Relaxed crystal structures

Fe2S3 (P-4), relaxed in r2SCAN:
{"group": "P-4", "cell": {"a": 5.288, "c": 15.996}, "sites": [["Fe", "1a", 0, 0, 0], ["Fe", "2e", 0, 0, 0.1647], ["Fe", "2e", 0, 0, 0.3325], ["Fe", "1b", 0, 0, 0.5], ["Fe", "2g", 0, 0.5, 0.3326], ["S", "4h", 0.2405, 0.2079, 0.0784], ["S", "4h", 0.2362, 0.7571, 0.25], ["S", "4h", 0.2371, 0.2422, 0.4151]]}

Cu3Fe5S9 (P1), relaxed in r2SCAN:
{"group": "P1", "cell": {"a": 5.27, "b": 6.374, "c": 11.083, "alpha": 73.18, "beta": 76.14, "gamma": 65.59}, "sites": [["Fe", "1a", 0, 0, 0], ["Fe", "1a", 0.6725, 0.5476, 0.1074], ["Fe", "1a", 0.0036, 0.6629, 0.3284], ["Fe", "1a", 0.6851, 0.2066, 0.4408], ["Fe", "1a", 0.0011, 0.3243, 0.6675], ["Cu", "1a", 0.3544, 0.7683, 0.5519], ["Cu", "1a", 0.676, 0.8771, 0.7754], ["Cu", "1a", 0.3408, 0.4357, 0.8895], ["S", "1a", 0.2658, 0.8259, 0.1639], ["S", "1a", 0.9292, 0.3851, 0.2749], ["S", "1a", 0.6063, 0.9359, 0.3863], ["S", "1a", 0.2672, 0.4867, 0.4963], ["S", "1a", 0.9288, 0.0458, 0.6072], ["S", "1a", 0.5929, 0.5984, 0.721], ["S", "1a", 0.2531, 0.157, 0.832], ["S", "1a", 0.9217, 0.7207, 0.9447], ["S", "1a", 0.5969, 0.273, 0.0547]]}

Cu2Fe5S8 (P1), relaxed in r2SCAN:
{"group": "P1", "cell": {"a": 7.462, "b": 7.466, "c": 6.372, "alpha": 54.14, "beta": 89.97, "gamma": 90.02}, "sites": [["Fe", "1a", 0, 0, 0], ["Fe", "1a", 0.5061, 0.0079, -0.0126], ["Fe", "1a", 0.0013, 0.5021, 0.0131], ["Fe", "1a", 0.2535, 0.0017, 0.5086], ["Fe", "1a", 0.7528, 0.5071, 0.4918], ["Cu", "1a", 0.5092, 0.509, -0.0007], ["Cu", "1a", 0.2536, 0.5016, 0.5006], ["S", "1a", 0.2564, 0.8805, 0.2534], ["S", "1a", 0.7488, 0.8744, 0.2522], ["S", "1a", 0.005, 0.877, 0.7462], ["S", "1a", -0.0001, 0.3828, 0.7505], ["S", "1a", 0.757, 0.3817, 0.2525], ["S", "1a", 0.2541, 0.375, 0.2507], ["S", "1a", 0.5069, 0.3801, 0.7485], ["S", "1a", 0.4979, 0.8833, 0.7485]]}

Fe3S4 (Fd-3m), relaxed in r2SCAN:
{"group": "Fd-3m", "origin": 2, "cell": {"a": 9.896}, "sites": [["Fe", "8a", 0.125, 0.125, 0.125], ["Fe", "16d", 0.5, 0.5, 0.5], ["S", "32e", 0.2544, 0.2544, 0.2544]]}

Cu2Fe5S8 (P-42m), relaxed in r2SCAN:
{"group": "P-42m", "cell": {"a": 5.24, "c": 10.407}, "sites": [["Fe", "1a", 0, 0, 0], ["Fe", "4m", 0, 0.5, 0.2485], ["Cu", "1c", 0, 0, 0.5], ["Cu", "1b", 0.5, 0.5, 0.5], ["S", "4n", 0.2528, 0.2528, 0.1258], ["S", "4n", 0.2506, 0.2506, 0.6263]]}

Cu2Fe5S8 (P-4m2), relaxed in r2SCAN:
{"group": "P-4m2", "cell": {"a": 7.532, "c": 5.388}, "sites": [["Fe", "1b", 0.5, 0.5, 0], ["Fe", "4h", 0.2378, 0.2378, 0], ["Cu", "2g", 0, 0.5, -0.0336], ["S", "4j", 0.2432, 0, 0.2464], ["S", "4k", 0.2477, 0.5, 0.2329]]}
